Relaxed crystal structures

Ti2BeSi (Amm2), relaxed in r2SCAN:
{"group": "Amm2", "cell": {"a": 3.477, "b": 3.465, "c": 9.265}, "sites": [["Ti", "2a", 0, 0, 0.143], ["Si", "2a", 0, 0, 0.4256], ["Ti", "2b", 0.5, 0, 0.8468], ["Be", "2b", 0.5, 0, 0.5705]]}

TiVBe2Si2 (P-3m1), relaxed in r2SCAN:
{"group": "P-3m1", "cell": {"a": 3.664, "c": 6.162}, "sites": [["Ti", "1a", 0, 0, 0], ["V", "1b", 0, 0, 0.5], ["Be", "2d", "1/3", "2/3", 0.2636], ["Si", "2d", "1/3", "2/3", 0.7433]]}

Y3Si2C2 (Cmmm), relaxed in r2SCAN:
{"group": "Cmmm", "cell": {"a": 3.757, "b": 15.575, "c": 4.483}, "sites": [["Y", "2a", 0, 0, 0], ["Y", "4j", 0, 0.3456, 0.5], ["Si", "4i", 0, 0.2, 0], ["C", "4l", 0, 0.5, 0.3543]]}

CaY3Si4C2 (P2/m), relaxed in r2SCAN:
{"group": "P2/m", "cell": {"a": 3.865, "b": 11.266, "c": 4.41, "beta": 92.61}, "sites": [["Y", "1a", 0, 0, 0], ["Y", "2l", 0.5, 0.215, 0.5], ["Si", "2i", 0, 0.2692, 0], ["Si", "2j", 0.5, 0.3947, 0], ["Ca", "1f", 0, 0.5, 0.5], ["C", "2m", 0.4118, 0, 0.622]]}

Zr3NbBe3Si3 (Amm2), relaxed in r2SCAN:
{"group": "Amm2", "cell": {"a": 3.675, "b": 3.613, "c": 22.544}, "sites": [["Si", "2a", 0, 0, 0.0251], ["Be", "2a", 0, 0, 0.12], ["Si", "2b", 0.5, 0, 0.173], ["Be", "2b", 0.5, 0, 0.976], ["Si", "2b", 0.5, 0, 0.8802], ["Be", "2a", 0, 0, 0.827], ["Zr", "2b", 0.5, 0, 0.5734], ["Zr", "2a", 0, 0, 0.7111], ["Zr", "2a", 0, 0, 0.4289], ["Nb", "2b", 0.5, 0, 0.2952]]}

Zr3VBe3Si3 (Amm2), relaxed in r2SCAN:
{"group": "Amm2", "cell": {"a": 3.674, "b": 3.572, "c": 22.297}, "sites": [["Si", "2a", 0, 0, 0.0251], ["Be", "2a", 0, 0, 0.1213], ["Si", "2b", 0.5, 0, 0.1751], ["Be", "2b", 0.5, 0, 0.9753], ["Si", "2b", 0.5, 0, 0.8779], ["Be", "2a", 0, 0, 0.8267], ["Zr", "2b", 0.5, 0, 0.5742], ["Zr", "2a", 0, 0, 0.7128], ["Zr", "2a", 0, 0, 0.428], ["V", "2b", 0.5, 0, 0.2955]]}

ScNbBeSi (Amm2), relaxed in r2SCAN:
{"group": "Amm2", "cell": {"a": 3.596, "b": 3.657, "c": 9.508}, "sites": [["Nb", "2a", 0, 0, 0.14], ["Si", "2a", 0, 0, 0.4365], ["Sc", "2b", 0.5, 0, 0.8483], ["Be", "2b", 0.5, 0, 0.5761]]}

ScTi3Be2Si4 (Cm), relaxed in PBEsol:
{"group": "Cm", "cell": {"a": 9.277, "b": 3.631, "c": 9.078, "beta": 116.72}, "sites": [["Sc", "2a", 0.995, 0, 0.33], ["Ti", "2a", 0.0087, 0, 0.6811], ["Ti", "2a", 0.1918, 0, 0.1146], ["Ti", "2a", 0.8158, 0, 0.8931], ["Be", "2a", 0.2945, 0, 0.6801], ["Be", "2a", 0.7095, 0, 0.3346], ["Si", "2a", 0.3499, 0, 0.4419], ["Si", "2a", 0.6539, 0, 0.5749], ["Si", "2a", 0.4696, 0, 0.1098], ["Si", "2a", 0.5398, 0, 0.8942]]}

ScTi3Be2Si4 (Cm), relaxed in r2SCAN:
{"group": "Cm", "cell": {"a": 9.329, "b": 3.66, "c": 9.131, "beta": 116.83}, "sites": [["Sc", "2a", 0.995, 0, 0.33], ["Ti", "2a", 0.0074, 0, 0.6807], ["Ti", "2a", 0.1912, 0, 0.1144], ["Ti", "2a", 0.8149, 0, 0.8927], ["Be", "2a", 0.2928, 0, 0.6788], ["Be", "2a", 0.7099, 0, 0.3356], ["Si", "2a", 0.3498, 0, 0.4419], ["Si", "2a", 0.6525, 0, 0.5748], ["Si", "2a", 0.4701, 0, 0.1091], ["Si", "2a", 0.5382, 0, 0.8939]]}

Hf2BeSi (Amm2), relaxed in r2SCAN:
{"group": "Amm2", "cell": {"a": 3.582, "b": 3.731, "c": 9.719}, "sites": [["Hf", "2a", 0, 0, 0.143], ["Si", "2a", 0, 0, 0.4295], ["Hf", "2b", 0.5, 0, 0.8497], ["Be", "2b", 0.5, 0, 0.5687]]}

Hf2BeSi (Amm2), relaxed in PBEsol:
{"group": "Amm2", "cell": {"a": 3.567, "b": 3.704, "c": 9.673}, "sites": [["Hf", "2a", 0, 0, 0.143], ["Si", "2a", 0, 0, 0.4291], ["Hf", "2b", 0.5, 0, 0.8488], ["Be", "2b", 0.5, 0, 0.5684]]}

Hf2BeSi (Pmn21), relaxed in r2SCAN:
{"group": "Pmn2_1", "cell": {"a": 3.57, "b": 6.994, "c": 5.196}, "sites": [["Hf", "2a", 0, 0.9229, 0.125], ["Hf", "2a", 0, 0.4316, 0.3844], ["Si", "2a", 0, 0.7862, 0.624], ["Be", "2a", 0, 0.285, 0.8796]]}
